Relaxed structures: Zr5C4N

In Zr5C4N, one C atom in 12 (site 2 of 2) was replaced by O, Si or Ge. All runs used one cell of 30 atoms, in which the atoms and the lattice relaxed.

Zr5C4N (C2/m), relaxed in r2SCAN:
{"group": "C2/m", "cell": {"a": 5.75, "b": 3.319, "c": 13.65, "beta": 98.07}, "sites": [["C", "4i", 0.1017, 0, 0.3051], ["C", "4i", 0.2005, 0.5, 0.1014], ["N", "2d", 0, 0.5, 0.5], ["Zr", "2a", 0, 0, 0], ["Zr", "4i", 0.1003, 0.5, 0.8013], ["Zr", "4i", 0.2005, 0, 0.6021]]}

Zr5C4N (C2/m), relaxed in PBEsol:
{"group": "C2/m", "cell": {"a": 5.7, "b": 3.291, "c": 13.529, "beta": 98.06}, "sites": [["C", "4i", 0.1015, 0, 0.3043], ["C", "4i", 0.2004, 0.5, 0.1012], ["N", "2d", 0, 0.5, 0.5], ["Zr", "2a", 0, 0, 0], ["Zr", "4i", 0.1001, 0.5, 0.8007], ["Zr", "4i", 0.2003, 0, 0.6014]]}

Zr5C4N (C2/m), relaxed in HSE06:
{"group": "C2/m", "cell": {"a": 5.724, "b": 3.304, "c": 13.583, "beta": 98.07}, "sites": [["C", "4i", 0.1017, 0, 0.3052], ["C", "4i", 0.2005, 0.5, 0.1015], ["N", "2d", 0, 0.5, 0.5], ["Zr", "2a", 0, 0, 0], ["Zr", "4i", 0.1004, 0.5, 0.8015], ["Zr", "4i", 0.2006, 0, 0.6022]]}

Zr5C4N (C2/m), relaxed in HISS:
{"group": "C2/m", "cell": {"a": 5.717, "b": 3.3, "c": 13.572, "beta": 98.07}, "sites": [["C", "4i", 0.1018, 0, 0.3054], ["C", "4i", 0.2005, 0.5, 0.1016], ["N", "2d", 0, 0.5, 0.5], ["Zr", "2a", 0, 0, 0], ["Zr", "4i", 0.1005, 0.5, 0.8015], ["Zr", "4i", 0.2008, 0, 0.6023]]}

O substituting for C (site 2 of 2) in Zr5C4N (C2/m), 1 in 12, relaxed in r2SCAN:
30
Lattice="-4.9647 -2.8664 -0.0005 4.9643 -2.8657 0.0002 1.6558 0.956 13.5193" pbc="T T T"
Zr 1.655 -2.906 0.031
Zr -1.62 -2.846 0.032
Zr 4.93 -2.846 0.031
C 1.654 -4.77 1.334
C -0.005 -1.913 1.335
C 3.315 -1.914 1.334
Zr 0 -3.821 2.717
Zr -1.654 -0.955 2.717
Zr 1.655 -0.955 2.699
C -1.652 -2.864 4.11
C 1.655 -2.869 4.11
C 4.962 -2.864 4.111
Zr -3.309 -1.912 5.39
Zr 0.001 -1.91 5.39
Zr 3.309 -1.909 5.39
N 0.003 -3.823 6.765
N 3.31 -3.817 6.765
N 1.651 -0.957 6.763
Zr -1.654 -2.866 8.138
Zr 1.656 -2.866 8.117
Zr 0.001 0.001 8.117
C 1.65 -4.773 9.436
C 0.005 -1.908 9.435
C 3.31 -1.915 9.436
Zr 0.034 -3.841 10.783
Zr 3.309 -3.782 10.783
Zr 1.62 -0.975 10.783
O -1.654 -2.865 12.148
C 1.655 -2.864 12.154
C 0.001 0 12.154

O substituting for C (site 2 of 2) in Zr5C4N (C2/m), 1 in 12, relaxed in PBEsol:
30
Lattice="-4.9235 -2.8426 -0.0006 4.9232 -2.842 0.0003 1.6425 0.9483 13.403" pbc="T T T"
Zr 1.641 -2.874 0.027
Zr -1.613 -2.826 0.027
Zr 4.895 -2.826 0.027
C 1.641 -4.731 1.325
C -0.005 -1.898 1.326
C 3.288 -1.898 1.325
Zr 0 -3.789 2.694
Zr -1.641 -0.947 2.694
Zr 1.642 -0.947 2.68
C -1.638 -2.841 4.069
C 1.641 -2.845 4.069
C 4.921 -2.84 4.069
Zr -3.282 -1.896 5.351
Zr 0.001 -1.894 5.351
Zr 3.282 -1.894 5.352
N 0.003 -3.791 6.705
N 3.283 -3.786 6.705
N 1.638 -0.949 6.704
Zr 1.642 -2.842 8.042
Zr 0.001 0.001 8.042
Zr -1.64 -2.842 8.059
C 1.637 -4.734 9.357
C 0.005 -1.892 9.357
C 3.283 -1.9 9.357
Zr 0.029 -3.806 10.691
Zr 3.283 -3.756 10.692
Zr 1.613 -0.963 10.691
O -1.64 -2.842 12.047
C 1.642 -2.841 12.051
C 0.002 0 12.051

O substituting for C (site 2 of 2) in Zr5C4N (C2/m), 1 in 12, relaxed in HSE06:
30
Lattice="-4.9415 -2.853 -0.0008 4.9409 -2.8519 0.0004 1.6487 0.9519 13.4559" pbc="T T T"
Zr 1.647 -2.892 0.031
Zr -1.612 -2.832 0.032
Zr 4.907 -2.832 0.032
C 1.647 -4.748 1.328
C -0.004 -1.904 1.329
C 3.299 -1.904 1.329
Zr 0 -3.803 2.704
Zr -1.646 -0.951 2.704
Zr 1.648 -0.95 2.686
C -1.644 -2.851 4.091
C 1.647 -2.855 4.091
C 4.939 -2.85 4.092
Zr -3.293 -1.903 5.364
Zr 0 -1.901 5.365
Zr 3.293 -1.9 5.365
N 0.003 -3.805 6.732
N 3.294 -3.799 6.733
N 1.644 -0.952 6.731
Zr -1.646 -2.852 8.099
Zr 1.648 -2.852 8.079
Zr 0.001 0.001 8.079
C 1.643 -4.751 9.391
C 0.005 -1.899 9.391
C 3.295 -1.906 9.391
Zr 0.034 -3.823 10.732
Zr 3.294 -3.764 10.733
Zr 1.613 -0.97 10.732
O -1.646 -2.852 12.091
C 1.648 -2.85 12.097
C 0.002 0 12.097

O substituting for C (site 2 of 2) in Zr5C4N (C2/m), 1 in 12, relaxed in HISS:
30
Lattice="-4.9352 -2.8493 -0.0014 4.9344 -2.848 0.0007 1.6478 0.9514 13.4391" pbc="T T T"
Zr 1.645 -2.89 0.032
Zr -1.607 -2.827 0.033
Zr 4.899 -2.827 0.033
C 1.644 -4.743 1.326
C -0.003 -1.901 1.326
C 3.294 -1.901 1.326
Zr 0 -3.798 2.7
Zr -1.644 -0.95 2.7
Zr 1.646 -0.949 2.681
C 1.645 -2.851 4.089
C -1.642 -2.847 4.088
C 4.932 -2.846 4.089
Zr -3.289 -1.901 5.354
Zr 0.001 -1.899 5.355
Zr 3.289 -1.897 5.356
N 0.004 -3.8 6.724
N 3.29 -3.793 6.725
N 1.642 -0.951 6.723
Zr -1.643 -2.847 8.091
Zr 1.647 -2.847 8.071
Zr 0.002 0.001 8.071
C 1.643 -4.744 9.378
C 0.005 -1.896 9.377
C 3.292 -1.902 9.378
Zr 0.036 -3.818 10.718
Zr 3.291 -3.756 10.719
Zr 1.61 -0.969 10.718
O -1.642 -2.847 12.075
C 1.647 -2.846 12.081
C 0.003 0 12.081

Si substituting for C (site 2 of 2) in Zr5C4N (C2/m), 1 in 12, relaxed in r2SCAN:
30
Lattice="-5.0281 -2.903 0.0001 5.0279 -2.9027 0 1.6759 0.9676 13.6497" pbc="T T T"
Zr 1.676 -3.024 0.086
Zr -1.572 -2.843 0.086
Zr 4.923 -2.842 0.086
C -3.352 -1.94 1.443
C 0.004 -1.933 1.443
C 3.348 -1.932 1.443
Zr 1.676 -0.968 2.742
Zr 0 -3.871 2.767
Zr -1.676 -0.968 2.767
C -1.679 -2.904 4.18
C 1.676 -2.9 4.182
C 0.002 -0.001 4.182
Zr -3.35 -1.939 5.435
Zr -0.001 -1.936 5.435
Zr 3.35 -1.931 5.435
N -0.005 -3.868 6.804
N -1.676 -0.973 6.804
N 1.681 -0.965 6.804
Zr -1.676 -2.903 8.192
Zr 1.676 -2.903 8.163
Zr 5.028 -2.902 8.163
C -3.352 -1.936 9.428
C 0 -1.935 9.427
C 3.352 -1.934 9.428
Zr 0.112 -3.935 10.846
Zr 3.352 -3.741 10.846
Zr 1.565 -1.032 10.846
Si -1.676 -2.903 12.275
C 1.676 -2.903 12.268
C 0 0 12.268

Si substituting for C (site 2 of 2) in Zr5C4N (C2/m), 1 in 12, relaxed in PBEsol:
30
Lattice="-4.9821 -2.8764 0.0006 4.9822 -2.8767 -0.0003 1.6595 0.9581 13.5312" pbc="T T T"
Zr 1.661 -3.002 0.091
Zr -1.552 -2.814 0.091
Zr 4.874 -2.814 0.091
C -3.321 -1.927 1.425
C 0.008 -1.913 1.424
C 3.313 -1.913 1.424
Zr 1.661 -0.959 2.73
Zr 0 -3.836 2.753
Zr -1.661 -0.959 2.753
C -1.664 -2.879 4.134
C 1.661 -2.874 4.137
C 0.003 -0.002 4.137
Zr -3.319 -1.921 5.398
Zr -0.001 -1.918 5.398
Zr 3.32 -1.915 5.397
N -0.005 -3.833 6.745
N -1.661 -0.965 6.745
N 1.665 -0.956 6.745
Zr -1.662 -2.877 8.107
Zr 1.66 -2.878 8.081
Zr -0.001 0 8.081
C -3.317 -1.921 9.358
C -0.006 -1.921 9.357
C 3.32 -1.912 9.357
Zr 0.111 -3.901 10.739
Zr 3.32 -3.707 10.738
Zr 1.548 -1.024 10.738
Si -1.662 -2.877 12.172
C 1.66 -2.877 12.165
C -0.001 -0.001 12.165

Si substituting for C (site 2 of 2) in Zr5C4N (C2/m), 1 in 12, relaxed in HSE06:
30
Lattice="-5.0063 -2.8904 -0.0002 5.0059 -2.8897 0.0001 1.6691 0.9636 13.5804" pbc="T T T"
Zr 1.668 -3.012 0.085
Zr -1.564 -2.83 0.085
Zr 4.9 -2.829 0.085
C -3.337 -1.932 1.435
C 0.004 -1.924 1.435
C 3.333 -1.923 1.435
Zr 0 -3.853 2.749
Zr -1.669 -0.963 2.749
Zr 1.669 -0.963 2.725
C -1.671 -2.891 4.16
C 1.669 -2.888 4.163
C 0.002 -0.001 4.163
Zr -3.335 -1.93 5.405
Zr -0.001 -1.927 5.405
Zr 3.336 -1.923 5.405
N -0.005 -3.85 6.769
N -1.668 -0.969 6.769
N 1.673 -0.96 6.77
Zr 1.669 -2.89 8.125
Zr 0 0 8.125
Zr -1.669 -2.89 8.152
C -3.337 -1.927 9.379
C 0 -1.927 9.379
C 3.337 -1.926 9.379
Zr 0.113 -3.918 10.793
Zr 3.338 -3.723 10.793
Zr 1.557 -1.028 10.793
Si -1.669 -2.89 12.213
C 1.668 -2.889 12.205
C 0 0 12.205

Si substituting for C (site 2 of 2) in Zr5C4N (C2/m), 1 in 12, relaxed in HISS:
30
Lattice="-5.0009 -2.8872 0 5.0007 -2.8869 0 1.667 0.9625 13.566" pbc="T T T"
Zr 1.667 -3.008 0.082
Zr -1.563 -2.827 0.082
Zr 4.896 -2.826 0.082
C -3.333 -1.929 1.436
C 0.003 -1.923 1.436
C 3.331 -1.922 1.436
Zr 0 -3.849 2.742
Zr -1.667 -0.962 2.742
Zr 1.667 -0.962 2.717
C -1.668 -2.888 4.161
C 1.667 -2.885 4.163
C 0.002 -0.001 4.163
Zr -3.331 -1.928 5.396
Zr 0 -1.925 5.397
Zr 3.332 -1.921 5.397
N -0.004 -3.847 6.762
N -1.667 -0.967 6.762
N 1.671 -0.96 6.762
Zr -1.667 -2.887 8.149
Zr 1.666 -2.888 8.12
Zr -0.001 0 8.12
C -3.335 -1.925 9.365
C 0.001 -1.924 9.364
C 3.333 -1.925 9.365
Zr 0.112 -3.915 10.787
Zr 3.333 -3.719 10.787
Zr 1.554 -1.027 10.786
Si -1.667 -2.887 12.198
C 1.666 -2.887 12.19
C 0 -0.001 12.19

Ge substituting for C (site 2 of 2) in Zr5C4N (C2/m), 1 in 12, relaxed in r2SCAN:
30
Lattice="-5.0332 -2.9059 0 5.0331 -2.9058 0 1.6777 0.9686 13.6652" pbc="T T T"
Zr 1.678 -3.038 0.097
Zr -1.564 -2.84 0.098
Zr 4.919 -2.84 0.097
C -3.355 -1.945 1.447
C 0.006 -1.934 1.447
C 3.349 -1.933 1.447
Zr 0 -3.875 2.778
Zr -1.678 -0.969 2.778
Zr 1.678 -0.968 2.752
C -1.68 -2.907 4.186
C 1.678 -2.904 4.188
C 0.002 -0.001 4.188
Zr -3.353 -1.941 5.442
Zr 0 -1.937 5.442
Zr 3.353 -1.933 5.442
N -0.004 -3.872 6.811
N -1.678 -0.974 6.811
N 1.682 -0.966 6.81
Zr -1.678 -2.906 8.196
Zr 1.678 -2.907 8.165
Zr 5.033 -2.905 8.165
C -3.353 -1.939 9.434
C -0.002 -1.938 9.434
C 3.355 -1.935 9.434
Zr 0.124 -3.947 10.848
Zr 3.355 -3.731 10.848
Zr 1.553 -1.04 10.847
Ge -1.678 -2.906 12.286
C 1.677 -2.906 12.281
C 0 0 12.281

Ge substituting for C (site 2 of 2) in Zr5C4N (C2/m), 1 in 12, relaxed in PBEsol:
30
Lattice="-4.9872 -2.8794 0.0005 4.9875 -2.8798 -0.0003 1.6613 0.9592 13.5468" pbc="T T T"
Zr 1.663 -3.017 0.102
Zr -1.544 -2.811 0.103
Zr 4.869 -2.811 0.102
C -3.325 -1.932 1.43
C 0.01 -1.914 1.43
C 3.314 -1.914 1.43
Zr 1.663 -0.96 2.739
Zr 0 -3.84 2.764
Zr -1.663 -0.96 2.764
C -1.666 -2.881 4.141
C 1.662 -2.877 4.143
C 0.003 -0.002 4.143
Zr -3.323 -1.923 5.405
Zr 0 -1.92 5.405
Zr 3.323 -1.916 5.404
N -0.005 -3.837 6.751
N -1.663 -0.965 6.751
N 1.667 -0.957 6.751
Zr -1.663 -2.88 8.11
Zr 1.662 -2.881 8.084
Zr 4.986 -2.88 8.083
C -3.318 -1.924 9.364
C -0.007 -1.924 9.363
C 3.324 -1.912 9.363
Zr 0.123 -3.912 10.74
Zr 3.324 -3.697 10.74
Zr 1.538 -1.032 10.739
Ge -1.663 -2.88 12.184
C 1.661 -2.88 12.178
C -0.001 -0.001 12.178

Ge substituting for C (site 2 of 2) in Zr5C4N (C2/m), 1 in 12, relaxed in HSE06:
30
Lattice="-5.0114 -2.8934 -0.0002 5.0112 -2.8929 0.0001 1.6709 0.9647 13.5968" pbc="T T T"
Zr 1.67 -3.026 0.096
Zr -1.556 -2.827 0.097
Zr 4.896 -2.826 0.097
C -3.341 -1.936 1.44
C 0.006 -1.925 1.44
C 3.335 -1.924 1.44
Zr 1.671 -0.964 2.735
Zr 0 -3.858 2.76
Zr -1.67 -0.964 2.76
C -1.673 -2.894 4.166
C 1.671 -2.891 4.169
C 0.002 -0.001 4.169
Zr -3.338 -1.932 5.413
Zr 0 -1.929 5.413
Zr 3.339 -1.924 5.413
N -0.004 -3.855 6.776
N -1.67 -0.969 6.776
N 1.675 -0.962 6.776
Zr 1.671 -2.893 8.127
Zr 5.011 -2.892 8.127
Zr -1.67 -2.893 8.156
C -3.339 -1.93 9.386
C -0.001 -1.93 9.386
C 3.341 -1.926 9.386
Zr 0.126 -3.93 10.796
Zr 3.341 -3.712 10.796
Zr 1.546 -1.036 10.796
Ge -1.67 -2.893 12.224
C 1.67 -2.892 12.219
C 0.001 0 12.219

Ge substituting for C (site 2 of 2) in Zr5C4N (C2/m), 1 in 12, relaxed in HISS:
30
Lattice="-5.0057 -2.8901 -0.0001 5.0056 -2.8899 0.0001 1.6688 0.9635 13.5816" pbc="T T T"
Zr 1.669 -3.02 0.093
Zr -1.556 -2.825 0.093
Zr 4.893 -2.825 0.093
C -3.337 -1.933 1.44
C 0.004 -1.924 1.441
C 3.332 -1.923 1.44
Zr 1.669 -0.963 2.728
Zr 0.001 -3.853 2.753
Zr -1.668 -0.963 2.753
C -1.67 -2.891 4.166
C 1.669 -2.888 4.168
C 0.002 -0.001 4.168
Zr -3.334 -1.93 5.404
Zr 0 -1.927 5.404
Zr 3.336 -1.922 5.404
N -0.004 -3.851 6.768
N -1.668 -0.968 6.768
N 1.673 -0.961 6.768
Zr 1.668 -2.891 8.123
Zr -0.001 0 8.123
Zr -1.669 -2.89 8.153
C -3.337 -1.927 9.372
C 0 -1.927 9.371
C 3.337 -1.926 9.372
Zr 0.124 -3.926 10.79
Zr 3.337 -3.709 10.79
Zr 1.544 -1.035 10.789
Ge -1.668 -2.89 12.209
C 1.668 -2.889 12.203
C 0 0 12.203
